Relaxed structures from a DFT study of the aqueous half-reaction [IrCl6]²⁻ + e⁻ ⇌ [IrCl6]³⁻

They can include metastable forms and fragments. Learned potentials proposed many of the starting structures.

A dissolved species (6 Cl and 1 Ir atoms, charge -2, doublet), relaxed in B3LYP-D4 in a continuum of water:
7
pbc="F F F"
Ir 0 0 0
Cl -2.273 -0.239 -0.63
Cl 0.685 -0.606 -2.185
Cl 0.049 -2.285 0.632
Cl 2.272 0.239 0.629
Cl -0.049 2.285 -0.631
Cl -0.685 0.606 2.185

A dissolved species with 12 outer waters (6 Cl, 24 H, 1 Ir and 12 O atoms, charge -2, doublet), relaxed in B3LYP-D4 in a continuum of water:
43
pbc="F F F"
Ir 1.505 -0.671 -0.368
Cl -0.669 -1.105 0.499
Cl 0.562 0.147 -2.327
Cl 1.516 -2.878 -1.281
Cl 3.682 -0.308 -1.149
Cl 1.522 1.57 0.48
Cl 2.358 -1.525 1.658
O 0.685 1.832 3.542
H 0.213 0.983 3.727
H 0.923 1.747 2.596
O -3.128 0.752 3.169
H -3.449 0.412 2.32
H -2.703 1.623 2.95
O -2.826 0.764 -0.91
H -3.65 0.697 -0.402
H -2.195 0.182 -0.436
O -1.339 3.004 -0.082
H -0.46 2.579 -0.056
H -1.93 2.295 -0.419
O -0.745 -0.523 3.778
H -1.639 -0.135 3.607
H -0.493 -0.896 2.914
O -1.205 -2.887 -3.162
H -0.505 -2.726 -2.503
H -1.805 -2.103 -3.121
O 3.367 0.816 3.712
H 2.521 1.297 3.834
H 3.094 0.037 3.191
O 2.724 -2.304 -4.307
H 1.865 -2.432 -4.771
H 2.49 -2.381 -3.364
O -1.767 3.072 2.675
H -0.908 2.762 3.034
H -1.633 3.089 1.697
O -2.956 -0.752 -3.249
H -3.866 -1.073 -3.339
H -2.963 -0.193 -2.438
O 0.214 -2.642 -5.493
H 0.136 -3.48 -5.973
H -0.34 -2.761 -4.679
O 4.945 1.571 1.459
H 4.459 1.142 0.735
H 4.393 1.401 2.253

A dissolved species with 12 outer waters (6 Cl, 24 H, 1 Ir and 12 O atoms, charge -2, doublet), relaxed in B3LYP-D4 in a continuum of water:
43
pbc="F F F"
Ir -0.52 -1.83 0.434
Cl -2.646 -2.174 -0.511
Cl 0.465 -3.081 -1.348
Cl -0.769 -3.823 1.679
Cl 1.606 -1.528 1.421
Cl -0.244 0.103 -0.822
Cl -1.531 -0.544 2.197
O -1.063 -1.639 -3.915
H -0.783 -1.975 -3.044
H -1.717 -0.921 -3.731
O -2.053 3.162 -0.303
H -1.406 2.928 0.41
H -1.505 3.345 -1.081
O 2.957 1.644 -1.478
H 3.897 1.859 -1.577
H 2.869 0.716 -1.821
O 2.196 1.657 1.136
H 2.468 1.688 0.181
H 2.009 0.711 1.294
O -2.19 -3.038 6.443
H -1.77 -2.902 7.305
H -1.496 -2.79 5.787
O 2.712 -0.888 -2.492
H 2.227 -0.738 -3.341
H 2.099 -1.443 -1.973
O 1.253 -0.491 -4.799
H 0.382 -0.875 -4.515
H 1.083 0.456 -4.912
O 4.201 2.507 2.832
H 3.831 3.271 3.3
H 3.479 2.213 2.227
O -2.894 0.406 -3.622
H -2.503 1.211 -3.994
H -3.136 0.647 -2.692
O -0.267 -2.362 4.557
H -0.581 -1.587 4.051
H -0.265 -3.058 3.874
O -0.389 2.466 1.771
H 0.537 2.281 1.484
H -0.754 1.573 1.929
O -3.58 0.969 -1.015
H -3.211 0.163 -0.613
H -2.999 1.71 -0.713
